Relaxed surfaces of BaNiGe (Pnma)

Miller indices refer to the conventional cell with roughly a = 6.0 Å, b = 4.2 Å, c = 12.0 Å. A slab's termination, or an adsorbate's site, needn't be the most stable one. Unless it was free, the lattice is the bulk crystal's, which may come from another functional.

A (001) slab with N added as an adsorbate (Ba8Ge8NNi8), relaxed in RPBE with the first 14 atoms held:
25
Lattice="4.27 6.1306 0 -4.27 6.1306 0 0 0 25.5084" pbc="T T F"
Ba 1.067 2.297 6.76
Ba 1.067 8.428 6.76
Ge -1.067 5.209 7.048
Ge 3.202 5.209 7.048
Ni -3.202 5.526 7.978
Ni 1.067 5.526 7.978
Ni -1.067 6.787 8.843
Ni 3.202 6.787 8.843
Ge -3.202 6.979 9.878
Ge 1.067 6.979 9.878
Ba -1.067 3.855 10.295
Ba -1.067 9.985 10.295
Ba -1.067 6.92 12.713
Ba 3.202 6.92 12.713
Ge 0.991 10.003 13.034
Ge 0.996 3.88 13.085
Ni -1.142 3.8 14.028
Ni -1.182 9.764 14.043
Ni 0.989 2.298 14.959
Ni 0.939 8.709 14.976
N -0.312 0.91 15.493
Ge -1.239 2.467 16.028
Ge -1.129 8.374 15.969
Ba 1.551 5.506 16.077
Ba -2.918 5.38 16.365

A (001) slab with N added as an adsorbate (Ba8Ge8NNi8), relaxed in RPBE with the first 14 atoms held:
25
Lattice="4.27 6.1306 0 -4.27 6.1306 0 0 0 25.5084" pbc="T T F"
Ba 1.067 2.297 6.76
Ba 1.067 8.428 6.76
Ge -1.067 5.209 7.048
Ge 3.202 5.209 7.048
Ni -3.202 5.526 7.978
Ni 1.067 5.526 7.978
Ni -1.067 6.787 8.843
Ni 3.202 6.787 8.843
Ge -3.202 6.979 9.878
Ge 1.067 6.979 9.878
Ba -1.067 3.855 10.295
Ba -1.067 9.985 10.295
Ba -1.067 6.92 12.713
Ba 3.202 6.92 12.713
Ge 1.062 3.905 13.066
Ge 1.073 10.035 13.066
Ni -1.067 9.855 14.059
Ni -1.067 3.829 14.154
Ni 1.097 2.389 14.916
Ni 1.038 8.519 14.916
Ge -1.067 2.239 16.022
Ge -1.067 8.475 15.991
N -1.067 4.165 16.089
Ba -3.238 5.328 16.363
Ba 1.103 5.328 16.363

A (001) slab with N added as an adsorbate (Ba8Ge8NNi8), relaxed in RPBE with the first 14 atoms held:
25
Lattice="4.27 6.1306 0 -4.27 6.1306 0 0 0 25.5084" pbc="T T F"
Ba 1.067 2.297 6.76
Ba 1.067 8.428 6.76
Ge -1.067 5.209 7.048
Ge 3.202 5.209 7.048
Ni -3.202 5.526 7.978
Ni 1.067 5.526 7.978
Ni -1.067 6.787 8.843
Ni 3.202 6.787 8.843
Ge -3.202 6.979 9.878
Ge 1.067 6.979 9.878
Ba -1.067 3.855 10.295
Ba -1.067 9.985 10.295
Ba -1.067 6.92 12.713
Ba 3.202 6.92 12.713
Ge 1.075 3.931 13.038
Ge 1.059 10.062 13.038
Ni -1.068 3.599 13.911
Ni -1.068 9.881 13.966
Ni 1.047 2.817 15.122
Ni 1.087 8.947 15.122
N -1.067 6.486 15.504
Ge -1.068 8.344 15.847
Ge -1.068 2.294 15.907
Ba -3.176 5.57 16.323
Ba 1.041 5.57 16.322
